Relaxed surfaces of Co2Mn2SiGe (P4mm)

Miller indices refer to the conventional cell with roughly a = 3.8 Å, c = 5.4 Å. A slab's termination, or an adsorbate's site, needn't be the most stable one. Unless it was free, the lattice is the bulk crystal's, which may come from another functional.

A (001) slab (4 Co, 2 Ge, 4 Mn and 2 Si atoms, net moment 0.1 μB), relaxed in RPBE with the first 6 atoms held:
12
Lattice="3.6812 0 0 0 3.6812 0 0 0 24.1617" pbc="T T F"
Mn 0 0 6.108
Ge 1.841 1.841 6.315
Co 1.841 0 7.922
Co 0 1.841 7.922
Si 0 0 9.311
Mn 1.841 1.841 9.822
Mn 0 0 11.826
Ge 1.841 1.841 12.343
Co 1.841 0 13.875
Co 0 1.841 13.875
Si 0 0 15.287
Mn 1.841 1.841 15.653

A (001) slab with C added as an adsorbate (1 C, 16 Co, 8 Ge, 16 Mn and 8 Si atoms, net moment 0.7 μB), relaxed in RPBE with the first 24 atoms held:
49
Lattice="7.3624 0 0 0 7.3624 0 0 0 24.1617" pbc="T T F"
Mn 0 0 6.108
Mn 3.681 0 6.108
Mn 0 3.681 6.108
Mn 3.681 3.681 6.108
Ge 1.841 1.841 6.315
Ge 5.522 1.841 6.315
Ge 1.841 5.522 6.315
Ge 5.522 5.522 6.315
Co 1.841 0 7.922
Co 5.522 0 7.922
Co 0 1.841 7.922
Co 3.681 1.841 7.922
Co 1.841 3.681 7.922
Co 5.522 3.681 7.922
Co 0 5.522 7.922
Co 3.681 5.522 7.922
Si 0 0 9.311
Si 3.681 0 9.311
Si 0 3.681 9.311
Si 3.681 3.681 9.311
Mn 1.841 1.841 9.822
Mn 5.522 1.841 9.822
Mn 1.841 5.522 9.822
Mn 5.522 5.522 9.822
Mn 3.68 0.011 11.813
Mn 7.362 0 11.835
Mn 3.68 3.67 11.813
Mn 7.362 3.682 11.835
Ge 1.857 1.841 12.346
Ge 5.504 1.841 12.346
Ge 1.859 5.522 12.322
Ge 5.502 5.522 12.322
Co 7.362 1.841 13.841
Co 7.362 5.522 13.813
Co 3.68 1.841 13.905
Co 1.847 3.696 13.877
Co 5.514 3.696 13.877
Co 3.68 5.522 13.873
Co 1.847 7.348 13.877
Co 5.514 7.348 13.877
Si 7.362 0.012 15.253
Si 3.68 3.705 15.311
Si 7.362 3.669 15.253
Si 3.68 7.338 15.311
Mn 1.834 1.841 15.636
Mn 5.527 1.841 15.636
Mn 1.714 5.522 15.682
Mn 5.647 5.522 15.682
C 3.68 5.522 16.018

A (001) slab with C added as an adsorbate (1 C, 16 Co, 8 Ge, 16 Mn and 8 Si atoms, net moment 0.6 μB), relaxed in RPBE with the first 24 atoms held:
49
Lattice="7.3624 0 0 0 7.3624 0 0 0 24.1617" pbc="T T F"
Mn 1.841 1.841 5.991
Mn 5.522 1.841 5.991
Mn 1.841 5.522 5.991
Mn 5.522 5.522 5.991
Si 0 0 6.357
Si 3.681 0 6.357
Si 0 3.681 6.357
Si 3.681 3.681 6.357
Co 1.841 0 7.77
Co 5.522 0 7.77
Co 0 1.841 7.77
Co 3.681 1.841 7.77
Co 1.841 3.681 7.77
Co 5.522 3.681 7.77
Co 0 5.522 7.77
Co 3.681 5.522 7.77
Ge 1.841 1.841 9.297
Ge 5.522 1.841 9.297
Ge 1.841 5.522 9.297
Ge 5.522 5.522 9.297
Mn 0 0 9.822
Mn 3.681 0 9.822
Mn 0 3.681 9.822
Mn 3.681 3.681 9.822
Mn 1.841 1.846 11.824
Mn 5.522 1.834 11.77
Mn 1.841 5.526 11.77
Mn 5.522 5.527 11.834
Si 3.767 3.767 12.351
Si 7.276 3.767 12.351
Si 3.765 7.277 12.354
Si 7.278 7.277 12.354
Co 3.845 1.841 13.605
Co 7.198 1.841 13.605
Co 1.841 3.847 13.605
Co 1.841 7.2 13.606
Co 5.522 3.701 13.864
Co 3.701 5.521 13.867
Co 7.343 5.521 13.867
Co 5.522 7.341 13.868
Ge 1.841 1.843 14.566
Ge 5.522 1.84 15.447
Ge 1.841 5.525 15.448
Ge 5.522 5.521 15.484
Mn 0.339 0.339 15.876
Mn 3.342 0.339 15.876
Mn 0.335 3.347 15.875
Mn 3.347 3.347 15.875
C 1.841 1.843 16.55

A (001) slab with O added as an adsorbate (16 Co, 8 Ge, 16 Mn, 1 O and 8 Si atoms, net moment 0.1 μB), relaxed in RPBE with the first 24 atoms held:
49
Lattice="7.3624 0 0 0 7.3624 0 0 0 24.1617" pbc="T T F"
Mn 0 0 6.108
Mn 3.681 0 6.108
Mn 0 3.681 6.108
Mn 3.681 3.681 6.108
Ge 1.841 1.841 6.315
Ge 5.522 1.841 6.315
Ge 1.841 5.522 6.315
Ge 5.522 5.522 6.315
Co 1.841 0 7.922
Co 5.522 0 7.922
Co 0 1.841 7.922
Co 3.681 1.841 7.922
Co 1.841 3.681 7.922
Co 5.522 3.681 7.922
Co 0 5.522 7.922
Co 3.681 5.522 7.922
Si 0 0 9.311
Si 3.681 0 9.311
Si 0 3.681 9.311
Si 3.681 3.681 9.311
Mn 1.841 1.841 9.822
Mn 5.522 1.841 9.822
Mn 1.841 5.522 9.822
Mn 5.522 5.522 9.822
Mn 0.008 0.008 11.806
Mn 3.688 3.688 11.835
Mn 7.334 3.675 11.825
Mn 3.675 7.334 11.825
Ge 1.841 1.841 12.335
Ge 5.498 1.798 12.349
Ge 1.798 5.498 12.349
Ge 5.549 5.549 12.357
Co 7.355 1.853 13.832
Co 5.505 3.671 13.826
Co 3.671 5.505 13.826
Co 1.853 7.355 13.832
Co 3.66 1.823 13.886
Co 1.823 3.66 13.886
Co 7.358 5.515 13.951
Co 5.515 7.358 13.951
Si 0.019 0.019 15.224
Si 3.644 3.644 15.268
Si 7.353 3.669 15.285
Si 3.669 7.353 15.285
Mn 5.414 5.414 15.64
Mn 5.502 1.934 15.661
Mn 1.934 5.502 15.661
Mn 1.777 1.777 15.79
O 0.47 0.47 16.755
